Relaxed point defects in TiGeTe6 (C2/m)

Each is one defect in a periodic cell, named by the atoms that it adds and removes. Nearby atoms may have rearranged, and its site needn't be the most stable one. Unless it was free, the lattice is the bulk crystal's, which may come from another functional.

One interstitial Ag atom (AgGe10Te60Ti10, charge +1), loosely relaxed in r2SCAN+rVV10:
81
Lattice="-7.1444 9.7897 0.0392 -7.1444 -9.7897 0.0392 -4.4565 0 17.0584" pbc="T T T"
Te -4.925 -3.913 0.324
Te -4.923 0.049 0.333
Te -5.057 3.923 0.343
Te -12.2 -1.965 0.386
Te -12.071 1.907 0.37
Te -6.282 -5.922 1.949
Te -6.284 -1.915 1.953
Te -6.375 1.945 2.026
Te -6.428 5.87 2.015
Te -13.532 0.009 2.059
Ag -8.542 -3.926 2.235
Te -10.601 -5.904 3.079
Te -10.604 -1.94 3.083
Te -3.389 0.01 3.1
Te -10.527 1.932 3.142
Te -10.535 5.871 3.145
Te -7.051 -7.813 4.369
Te -7.05 -0.015 4.374
Te -7.06 3.902 4.36
Te -7.063 7.848 4.362
Ti -12.082 -3.923 4.474
Te -6.994 -3.917 4.522
Ti -4.906 -1.948 4.468
Ti -12.086 0.018 4.503
Ti -4.932 1.928 4.469
Ti -12.047 3.897 4.504
Te -10.498 -5.875 5.918
Te -10.505 -1.96 5.92
Te -3.349 0.003 5.932
Te -10.489 1.95 5.966
Te -10.491 5.874 5.965
Ge -12.947 -3.92 6.98
Ge -5.767 -1.944 6.986
Ge -12.946 0.008 7.005
Ge -5.801 1.947 6.969
Ge -12.907 3.899 7.022
Te -7.42 -0.006 7.94
Te -7.42 3.919 7.924
Te -7.385 -3.918 7.967
Te -14.563 -1.962 7.962
Te -14.563 1.966 7.979
Te -11.326 -3.918 9.183
Te -4.157 -1.951 9.186
Te -11.315 -0.003 9.199
Te -4.168 1.966 9.161
Te -11.298 3.911 9.224
Ge -5.792 0.009 10.141
Ge -5.793 3.914 10.127
Ge -5.772 -3.914 10.16
Ge -12.935 -1.952 10.164
Ge -12.937 1.959 10.182
Te -8.243 5.874 11.109
Te -8.236 -5.87 11.189
Te -8.236 -1.956 11.188
Te -15.388 0.007 11.216
Te -8.247 1.957 11.183
Ti -6.678 -3.91 12.65
Ti -6.671 0.01 12.642
Ti -6.686 3.914 12.624
Te -11.707 -3.915 12.744
Ti -13.828 -1.942 12.661
Ti -13.819 1.96 12.682
Te -11.683 -7.823 12.772
Te -11.683 -0.01 12.77
Te -11.685 3.904 12.78
Te -11.683 7.845 12.782
Te -8.31 5.884 13.863
Te -8.193 -5.872 14.011
Te -8.194 -1.946 14.008
Te -15.343 0.014 14.042
Te -8.192 1.957 14.007
Te -12.357 -5.884 15.09
Te -12.359 -1.929 15.097
Te -5.222 0.006 15.082
Te -12.366 1.973 15.118
Te -12.361 5.886 15.116
Te -13.831 -3.913 16.685
Te -6.586 1.965 16.748
Te -6.567 -1.953 16.755
Te -13.732 0.002 16.782
Te -13.714 3.924 16.793

One interstitial Ag atom (AgGe10Te60Ti10, charge +3), loosely relaxed in r2SCAN+rVV10:
81
Lattice="-7.1444 9.7897 0.0392 -7.1444 -9.7897 0.0392 -4.4565 0 17.0584" pbc="T T T"
Te -4.81 -3.958 0.34
Te -12.184 -2.048 0.413
Te -4.984 0.026 0.358
Te -11.934 1.958 0.375
Te -6.32 -2.165 1.943
Te -6.884 1.438 1.894
Te -6.911 6.333 1.941
Te -6.256 -5.922 1.951
Te -13.449 0.145 1.956
Ag -5.768 3.89 2.26
Te -10.56 -1.98 3.14
Te -3.403 0.005 3.098
Te -10.442 1.957 3.191
Te -10.452 5.852 3.183
Te -10.321 -5.878 3.29
Te -7.009 -7.823 4.328
Te -7.014 -3.912 4.323
Te -6.975 0.046 4.431
Ti -4.891 -1.978 4.452
Ti -12.041 0.016 4.49
Ti -12.031 3.91 4.501
Te -6.981 7.803 4.463
Ti -12.057 -3.913 4.626
Ti -4.897 1.949 4.59
Te -6.98 3.906 4.709
Te -3.306 -0.007 5.924
Te -10.457 -5.861 6.033
Te -10.462 -1.943 5.962
Te -10.49 1.953 5.993
Te -10.491 5.877 5.988
Ge -5.775 -1.977 6.972
Ge -12.939 0.021 7.004
Ge -12.935 3.915 7.007
Ge -12.885 -3.895 7.118
Ge -5.728 1.945 7.081
Te -7.43 -3.913 7.9
Te -7.406 0.003 7.948
Te -14.59 1.969 7.935
Te -14.567 -1.945 7.985
Te -7.364 3.921 8.01
Te -4.182 -1.988 9.179
Te -11.337 0.026 9.218
Te -11.348 3.91 9.23
Te -11.264 -3.891 9.288
Te -4.119 1.939 9.258
Ge -5.84 -3.91 10.142
Ge -12.944 -1.934 10.201
Ge -5.792 -0.013 10.171
Ge -12.995 1.955 10.174
Ge -5.743 3.925 10.211
Te -8.2 1.974 11.119
Te -8.207 5.86 11.127
Te -8.327 -5.872 11.189
Te -8.28 -1.92 11.163
Te -15.433 -0.027 11.21
Ti -6.76 -3.894 12.619
Ti -13.791 -1.945 12.686
Ti -6.65 0.005 12.656
Te -11.737 0.071 12.674
Ti -13.901 1.948 12.658
Ti -6.659 3.926 12.668
Te -11.726 7.759 12.702
Te -11.721 -7.835 12.778
Te -11.717 -3.902 12.776
Te -11.738 3.918 12.832
Te -8.269 1.96 13.914
Te -8.244 5.903 13.927
Te -8.28 -5.866 13.977
Te -8.248 -1.907 13.976
Te -15.381 -0.032 14.029
Te -12.411 1.942 15.048
Te -12.41 5.934 15.035
Te -12.27 -2.018 15.189
Te -5.181 0.096 15.162
Te -12.425 -5.872 15.262
Te -13.9 -3.881 16.741
Te -6.641 -1.861 16.743
Te -6.822 1.978 16.713
Te -13.77 -0.103 16.786
Te -13.675 3.913 16.826
Te -9.187 3.971 16.863

One interstitial Ag atom (AgGe10Te60Ti10, charge -1), loosely relaxed in r2SCAN+rVV10:
81
Lattice="-7.1444 9.7897 0.0392 -7.1444 -9.7897 0.0392 -4.4565 0 17.0584" pbc="T T T"
Te -4.824 -3.896 0.319
Te -5.016 0.067 0.323
Te -11.746 1.857 0.355
Te -5.104 3.924 0.401
Te -12.376 -1.947 0.487
Te -6.161 -5.965 1.81
Te -6.314 -1.926 1.937
Te -6.498 1.94 2.041
Te -13.734 0.132 2.11
Te -6.618 5.887 2.101
Te -10.719 -5.89 2.985
Te -10.769 -1.961 2.963
Te -3.41 0.05 3.034
Te -10.518 1.816 3.124
Te -10.513 5.862 3.133
Te -6.789 -3.957 4.219
Te -7.088 -7.796 4.388
Ti -4.872 -1.896 4.42
Te -7.081 -0.07 4.376
Ti -4.986 1.941 4.444
Ti -11.997 3.801 4.446
Te -7.161 3.85 4.399
Ti -12.206 -3.937 4.499
Ti -12.185 -0.039 4.487
Te -7.173 7.734 4.479
Ag -9.348 -3.912 4.719
Te -3.34 0.017 5.877
Te -10.646 -5.991 6.04
Te -10.675 -1.875 6.04
Te -10.553 1.908 5.996
Te -10.506 5.848 5.969
Ge -5.76 -1.951 6.935
Ge -13.004 -3.923 7.02
Ge -13.025 0.016 7.017
Ge -5.88 1.912 6.967
Ge -12.905 3.898 6.973
Te -7.39 -3.913 7.899
Te -7.464 -0.055 7.914
Te -14.613 -1.963 7.997
Te -14.58 1.988 8.009
Te -7.467 3.878 7.96
Te -4.22 1.961 9.146
Te -11.352 -3.919 9.217
Te -4.166 -1.934 9.167
Te -11.357 0.004 9.197
Te -11.319 3.924 9.206
Ge -5.789 -3.904 10.135
Ge -5.82 -0.011 10.134
Ge -5.828 3.915 10.142
Ge -12.96 -1.958 10.185
Ge -12.942 1.98 10.203
Te -8.185 -5.847 11.17
Te -8.228 -1.955 11.223
Te -8.255 1.969 11.215
Te -8.257 5.891 11.221
Te -15.372 0.032 11.259
Ti -6.657 0.025 12.634
Te -11.656 -7.788 12.742
Te -11.665 -3.901 12.714
Ti -6.6 -3.878 12.672
Ti -13.801 -1.945 12.686
Ti -13.798 1.99 12.71
Te -11.648 3.942 12.744
Ti -6.665 3.929 12.658
Te -11.65 7.946 12.682
Te -11.651 0.02 12.785
Te -8.172 -5.826 14.02
Te -8.107 -1.936 14.066
Te -15.286 0.009 14.087
Te -8.146 1.978 14.063
Te -8.148 5.896 14.058
Te -5.12 0.019 15.014
Te -12.305 -5.864 15.112
Te -12.269 -1.986 15.058
Te -12.367 2.004 15.164
Te -12.256 5.827 15.152
Te -6.447 -1.949 16.718
Te -6.524 1.984 16.726
Te -13.67 -3.906 16.786
Te -13.632 -0.053 16.78
Te -13.992 3.871 16.809

One interstitial Ag atom (AgGe10Te60Ti10, charge +2, atomic moments summing to 0.7 μB), loosely relaxed in r2SCAN+rVV10:
81
Lattice="-7.1444 9.7897 0.0392 -7.1444 -9.7897 0.0392 -4.4565 0 17.0584" pbc="T T T"
Te -4.801 -3.962 0.352
Te -12.135 -1.971 0.406
Te -4.963 -0.015 0.355
Te -11.899 1.986 0.395
Te -6.241 -5.908 1.962
Te -6.315 -2.182 1.959
Te -13.436 0.182 1.975
Te -6.725 1.436 2.01
Te -6.739 6.348 2.052
Ag -5.665 3.89 2.23
Te -10.575 -1.967 3.132
Te -3.431 0 3.094
Te -10.444 1.959 3.209
Te -10.451 5.854 3.198
Te -10.289 -5.882 3.293
Te -6.99 -7.806 4.347
Te -6.998 -3.926 4.344
Ti -4.888 -1.983 4.464
Ti -12.042 0.018 4.503
Te -7.017 -0.031 4.491
Ti -4.969 1.927 4.529
Ti -12.011 3.914 4.517
Te -7.034 7.881 4.503
Ti -12.124 -3.873 4.564
Te -7.045 3.919 4.642
Te -3.335 0.014 5.927
Te -10.561 -5.854 6.03
Te -10.493 -1.958 5.968
Te -10.489 1.953 6.02
Te -10.483 5.879 6.014
Ge -5.763 -1.982 6.977
Ge -12.93 0.025 7.011
Ge -5.771 1.936 7.041
Ge -12.924 3.917 7.016
Ge -12.93 -3.885 7.072
Te -7.422 -3.917 7.904
Te -14.581 1.973 7.939
Te -14.575 -1.925 7.993
Te -7.415 -0.029 7.951
Te -7.384 3.919 7.999
Te -11.285 -3.887 9.248
Te -4.174 -1.995 9.189
Te -11.33 0.032 9.221
Te -4.132 1.934 9.218
Te -11.343 3.914 9.24
Ge -5.842 -3.913 10.149
Ge -12.935 -1.939 10.194
Ge -5.784 -0.012 10.16
Ge -12.995 1.956 10.181
Ge -5.74 3.92 10.184
Te -8.185 1.974 11.093
Te -8.192 5.854 11.108
Te -8.312 -5.871 11.198
Te -8.275 -1.927 11.183
Te -15.419 -0.033 11.22
Ti -6.744 -3.9 12.629
Ti -6.648 0.004 12.648
Ti -6.662 3.92 12.649
Ti -13.79 -1.953 12.68
Te -11.726 0.067 12.682
Ti -13.89 1.946 12.664
Te -11.726 7.762 12.711
Te -11.707 -7.85 12.781
Te -11.697 -3.904 12.779
Te -11.731 3.914 12.816
Te -8.269 1.953 13.892
Te -8.241 5.893 13.913
Te -8.239 -5.868 14.012
Te -8.214 -1.911 14
Te -15.354 -0.037 14.041
Te -12.403 5.936 15.05
Te -12.408 1.928 15.051
Te -12.454 -5.875 15.231
Te -12.307 -2.055 15.16
Te -5.208 0.127 15.155
Te -13.954 -3.917 16.712
Te -6.617 -1.877 16.748
Te -6.89 2.005 16.678
Te -13.767 -0.086 16.782
Te -13.681 3.91 16.823
Te -9.356 3.956 16.773
